Relaxed structures: P6/mmm BaAg5(10-10) on Pnma IrGe(001)

3 cells of BaAg5(10-10) on 4 of IrGe(001), with [1-210] along [100]; the film is strained by +4.3% and −4.5% in the plane and +0.3% along its normal. The learned potential PET-MAD placed the film on the substrate, for up to three pairs of terminations. DFT then relaxed up to 6 Å on each side of the interface, with the rest of the substrate held and the rest of the film rigid, and the same atoms of each slab alone.

The interface (45 Ag, 9 Ba, 32 Ge and 32 Ir atoms), relaxed in r2SCAN+rVV10:
118
Lattice="0 5.5598 0 -14.2032 0 0 0 0 40.32" pbc="T T F"
Ge -13.314 1.665 6.903
Ge -9.763 1.665 6.903
Ge -6.212 1.665 6.903
Ge -2.662 1.665 6.903
Ir -11.542 0.021 7.608
Ir -7.991 0.021 7.608
Ir -4.441 0.021 7.608
Ir -0.89 0.021 7.608
Ir -11.54 2.823 8.045
Ir -7.989 2.823 8.045
Ir -4.438 2.823 8.045
Ir -0.887 2.823 8.045
Ge -13.316 4.479 8.869
Ge -9.765 4.479 8.869
Ge -6.214 4.479 8.869
Ge -2.663 4.479 8.869
Ge -11.54 1.095 9.842
Ge -7.99 1.095 9.842
Ge -4.439 1.095 9.842
Ge -0.888 1.095 9.842
Ir -13.317 2.783 10.654
Ir -9.766 2.783 10.654
Ir -6.216 2.783 10.654
Ir -2.665 2.783 10.654
Ir -13.316 0.006 11.171
Ir -9.765 0.006 11.171
Ir -6.215 0.006 11.171
Ir -2.664 0.006 11.171
Ge -11.54 3.842 12.004
Ge -7.989 3.842 12.004
Ge -4.439 3.842 12.004
Ge -0.888 3.842 12.004
Ge -13.316 1.717 12.976
Ge -9.765 1.717 12.976
Ge -6.214 1.717 12.976
Ge -2.663 1.717 12.976
Ir -11.612 0.002 13.84
Ir -7.989 0.043 13.818
Ir -4.366 0.001 13.841
Ir -0.889 0.006 13.858
Ir -7.989 2.847 14.245
Ir -11.562 2.752 14.329
Ir -4.417 2.752 14.33
Ir -0.888 2.795 14.298
Ge -9.799 4.444 15.031
Ge -6.18 4.445 15.033
Ge -13.336 4.395 15.189
Ge -2.644 4.395 15.192
Ge -7.989 1.402 16.125
Ge -11.534 0.986 16.179
Ge -4.447 0.985 16.18
Ge -0.89 1.356 16.216
Ir -9.953 2.744 16.883
Ir -6.027 2.744 16.884
Ir -13.107 2.739 17.134
Ir -2.875 2.739 17.138
Ir -9.473 5.455 17.251
Ir -6.508 5.455 17.255
Ir -13.471 5.543 17.399
Ir -2.511 5.544 17.402
Ge -7.991 3.564 18.095
Ge -0.889 3.805 18.144
Ge -11.458 4.285 18.119
Ge -4.524 4.286 18.124
Ba -10.462 1.468 19.839
Ba -5.498 1.469 19.84
Ba -0.874 1.227 19.965
Ag -3.122 4.122 20.244
Ag -12.816 4.129 20.261
Ag -7.974 4.207 20.465
Ag -0.872 4.069 21.912
Ag -10.388 4.216 21.931
Ag -5.554 4.217 21.924
Ag -12.713 2.757 22.72
Ag -3.233 2.756 22.714
Ag -12.748 5.546 22.728
Ag -3.197 5.545 22.721
Ag -7.971 0.046 22.774
Ag -7.97 2.817 22.793
Ag -10.351 1.397 23.376
Ag -5.591 1.397 23.377
Ag -0.872 1.394 23.457
Ag -12.706 1.399 25.217
Ag -7.971 1.399 25.217
Ag -3.237 1.399 25.217
Ba -10.338 4.178 25.218
Ba -5.603 4.178 25.218
Ba -0.869 4.178 25.218
Ag -10.338 1.399 26.936
Ag -5.604 1.399 26.936
Ag -0.869 1.399 26.936
Ag -12.706 0.009 27.748
Ag -7.971 0.009 27.748
Ag -3.237 0.009 27.748
Ag -12.706 2.789 27.748
Ag -7.971 2.789 27.748
Ag -3.237 2.789 27.748
Ag -10.339 4.178 28.563
Ag -5.604 4.178 28.563
Ag -0.87 4.178 28.563
Ba -10.343 1.398 30.275
Ba -5.609 1.398 30.275
Ba -0.875 1.398 30.275
Ag -12.707 4.181 30.253
Ag -7.973 4.181 30.253
Ag -3.239 4.181 30.253
Ag -10.343 4.181 32.197
Ag -5.608 4.181 32.197
Ag -0.874 4.181 32.197
Ag -12.71 0.034 32.722
Ag -7.976 0.034 32.722
Ag -3.241 0.034 32.722
Ag -12.709 2.768 32.72
Ag -7.974 2.768 32.72
Ag -3.24 2.768 32.72
Ag -10.344 1.402 33.439
Ag -5.609 1.402 33.439
Ag -0.875 1.402 33.439

The strained slab of P6/mmm BaAg5(10-10) alone (45 Ag and 9 Ba atoms), relaxed in r2SCAN+rVV10:
54
Lattice="0 5.5598 0 -14.2032 0 0 0 0 26.88" pbc="T T F"
Ba -10.332 1.411 6.729
Ba -5.592 1.403 6.732
Ba -0.866 1.411 6.732
Ag -12.706 4.19 6.997
Ag -7.971 4.182 6.993
Ag -3.238 4.184 6.991
Ag -10.343 4.195 8.652
Ag -5.606 4.187 8.654
Ag -0.875 4.191 8.653
Ag -12.709 0.029 9.43
Ag -7.975 0.025 9.425
Ag -3.241 0.027 9.424
Ag -12.707 2.789 9.43
Ag -7.975 2.788 9.43
Ag -3.242 2.79 9.431
Ag -10.34 1.408 10.136
Ag -5.609 1.407 10.132
Ag -0.874 1.408 10.139
Ag -12.704 1.405 11.929
Ag -7.97 1.405 11.929
Ag -3.235 1.405 11.929
Ba -10.336 4.184 11.93
Ba -5.602 4.184 11.93
Ba -0.867 4.184 11.93
Ag -10.337 1.405 13.647
Ag -5.602 1.405 13.647
Ag -0.868 1.405 13.647
Ag -12.704 0.015 14.46
Ag -7.97 0.015 14.46
Ag -3.235 0.015 14.46
Ag -12.704 2.795 14.46
Ag -7.97 2.795 14.46
Ag -3.235 2.795 14.46
Ag -10.337 4.184 15.275
Ag -5.603 4.184 15.275
Ag -0.868 4.184 15.275
Ba -10.342 1.404 16.986
Ba -5.607 1.404 16.986
Ba -0.873 1.404 16.986
Ag -12.706 4.187 16.964
Ag -7.971 4.187 16.964
Ag -3.237 4.187 16.964
Ag -10.341 4.187 18.909
Ag -5.607 4.187 18.909
Ag -0.872 4.187 18.909
Ag -12.709 0.04 19.433
Ag -7.974 0.04 19.433
Ag -3.24 0.04 19.433
Ag -12.707 2.774 19.432
Ag -7.973 2.774 19.432
Ag -3.238 2.774 19.432
Ag -10.342 1.408 20.151
Ag -5.608 1.408 20.151
Ag -0.874 1.408 20.151

The interface (45 Ag, 9 Ba, 32 Ge and 32 Ir atoms), relaxed in r2SCAN+rVV10:
118
Lattice="0 5.5598 0 -14.2032 0 0 0 0 40.32" pbc="T T F"
Ge -13.314 1.665 7.173
Ge -9.763 1.665 7.173
Ge -6.212 1.665 7.173
Ge -2.662 1.665 7.173
Ir -11.542 0.021 7.878
Ir -7.991 0.021 7.878
Ir -4.441 0.021 7.878
Ir -0.89 0.021 7.878
Ir -11.54 2.823 8.315
Ir -7.989 2.823 8.315
Ir -4.438 2.823 8.315
Ir -0.887 2.823 8.315
Ge -13.316 4.479 9.139
Ge -9.765 4.479 9.139
Ge -6.214 4.479 9.139
Ge -2.663 4.479 9.139
Ge -11.54 1.095 10.112
Ge -7.99 1.095 10.112
Ge -4.439 1.095 10.112
Ge -0.888 1.095 10.112
Ir -13.317 2.783 10.924
Ir -9.766 2.783 10.924
Ir -6.216 2.783 10.924
Ir -2.665 2.783 10.924
Ir -13.316 0.006 11.442
Ir -9.765 0.006 11.442
Ir -6.215 0.006 11.442
Ir -2.664 0.006 11.442
Ge -11.54 3.842 12.274
Ge -7.989 3.842 12.274
Ge -4.439 3.842 12.274
Ge -0.888 3.842 12.274
Ge -13.316 1.717 13.246
Ge -9.765 1.717 13.246
Ge -6.214 1.717 13.246
Ge -2.663 1.717 13.246
Ir -7.995 0.022 14.051
Ir -0.89 0.002 14.099
Ir -11.567 5.559 14.073
Ir -4.411 5.559 14.068
Ir -11.558 2.772 14.59
Ir -7.991 2.816 14.569
Ir -4.422 2.77 14.588
Ir -0.886 2.803 14.598
Ge -9.775 4.483 15.371
Ge -6.208 4.489 15.36
Ge -13.319 4.462 15.459
Ge -2.664 4.452 15.452
Ge -11.555 1.022 16.368
Ge -4.434 1.016 16.367
Ge -8.003 1.209 16.359
Ge -0.893 1.166 16.37
Ir -6.084 2.738 17.131
Ir -9.907 2.742 17.157
Ir -13.208 2.772 17.309
Ir -2.781 2.755 17.305
Ir -9.676 5.53 17.63
Ir -6.324 5.529 17.622
Ir -13.376 0.044 17.717
Ir -2.616 0.02 17.7
Ge -7.987 3.762 18.228
Ge -0.894 3.926 18.41
Ge -11.493 4.105 18.482
Ge -4.507 4.095 18.456
Ag -0.973 1.496 19.47
Ag -10.542 1.634 19.65
Ag -5.684 1.661 19.683
Ag -8.096 0.094 20.198
Ag -12.838 0.199 20.535
Ag -3.365 0.183 20.495
Ag -12.92 2.918 20.459
Ag -3.264 2.891 20.485
Ag -8.121 2.795 20.655
Ag -5.735 4.345 21.043
Ag -10.469 4.354 21.073
Ag -0.999 4.376 21.118
Ba -10.5 1.568 22.944
Ba -5.714 1.566 22.947
Ba -1 1.57 22.896
Ag -8.107 4.409 22.917
Ag -12.845 4.336 22.963
Ag -3.361 4.343 22.955
Ag -10.472 4.345 24.655
Ag -5.737 4.345 24.655
Ag -1.003 4.345 24.655
Ag -12.839 0.175 25.468
Ag -8.105 0.175 25.468
Ag -3.37 0.175 25.468
Ag -12.839 2.956 25.467
Ag -8.105 2.956 25.467
Ag -3.37 2.956 25.467
Ag -10.472 1.565 26.282
Ag -5.738 1.565 26.282
Ag -1.003 1.565 26.282
Ag -12.839 1.566 27.998
Ag -8.105 1.566 27.998
Ag -3.37 1.566 27.998
Ba -10.471 4.345 27.999
Ba -5.737 4.345 27.999
Ba -1.002 4.345 27.999
Ag -10.477 1.567 29.776
Ag -5.742 1.567 29.776
Ag -1.008 1.567 29.776
Ag -12.844 0.185 30.502
Ag -8.11 0.185 30.502
Ag -3.375 0.185 30.502
Ag -12.843 2.945 30.498
Ag -8.109 2.945 30.498
Ag -3.375 2.945 30.498
Ag -10.479 4.349 31.272
Ag -5.745 4.349 31.272
Ag -1.01 4.349 31.272
Ag -12.844 4.344 32.934
Ag -8.11 4.344 32.934
Ag -3.375 4.344 32.934
Ba -10.47 1.565 33.193
Ba -5.736 1.565 33.193
Ba -1.001 1.565 33.193

The strained slab of P6/mmm BaAg5(10-10) alone (45 Ag and 9 Ba atoms), relaxed in r2SCAN+rVV10:
54
Lattice="0 5.5598 0 -14.2032 0 0 0 0 26.88" pbc="T T F"
Ag -10.494 1.593 6.74
Ag -5.76 1.593 6.741
Ag -1.026 1.593 6.739
Ag -12.862 0.228 7.458
Ag -8.127 0.229 7.459
Ag -3.393 0.228 7.459
Ag -12.861 2.957 7.458
Ag -8.127 2.958 7.459
Ag -3.393 2.958 7.459
Ag -10.494 4.373 7.944
Ag -5.76 4.373 7.949
Ag -1.025 4.372 7.946
Ba -10.489 1.593 9.878
Ba -5.753 1.592 9.879
Ba -1.019 1.592 9.878
Ag -12.859 4.372 9.912
Ag -8.124 4.373 9.913
Ag -3.389 4.372 9.913
Ag -10.492 4.371 11.615
Ag -5.757 4.371 11.615
Ag -1.023 4.371 11.615
Ag -12.859 0.201 12.428
Ag -8.125 0.201 12.428
Ag -3.39 0.201 12.428
Ag -12.859 2.982 12.427
Ag -8.125 2.982 12.427
Ag -3.39 2.982 12.427
Ag -10.492 1.591 13.243
Ag -5.758 1.591 13.243
Ag -1.023 1.591 13.243
Ag -12.859 1.592 14.959
Ag -8.125 1.592 14.959
Ag -3.39 1.592 14.959
Ba -10.491 4.371 14.959
Ba -5.757 4.371 14.959
Ba -1.023 4.371 14.959
Ag -10.497 1.593 16.737
Ag -5.763 1.593 16.737
Ag -1.028 1.593 16.737
Ag -12.864 0.211 17.462
Ag -8.13 0.211 17.462
Ag -3.395 0.211 17.462
Ag -12.863 2.971 17.459
Ag -8.129 2.971 17.459
Ag -3.395 2.971 17.459
Ag -10.499 4.375 18.232
Ag -5.764 4.375 18.232
Ag -1.03 4.375 18.232
Ag -12.864 4.37 19.894
Ag -8.13 4.37 19.894
Ag -3.395 4.37 19.894
Ba -10.49 1.591 20.153
Ba -5.756 1.591 20.153
Ba -1.021 1.591 20.153
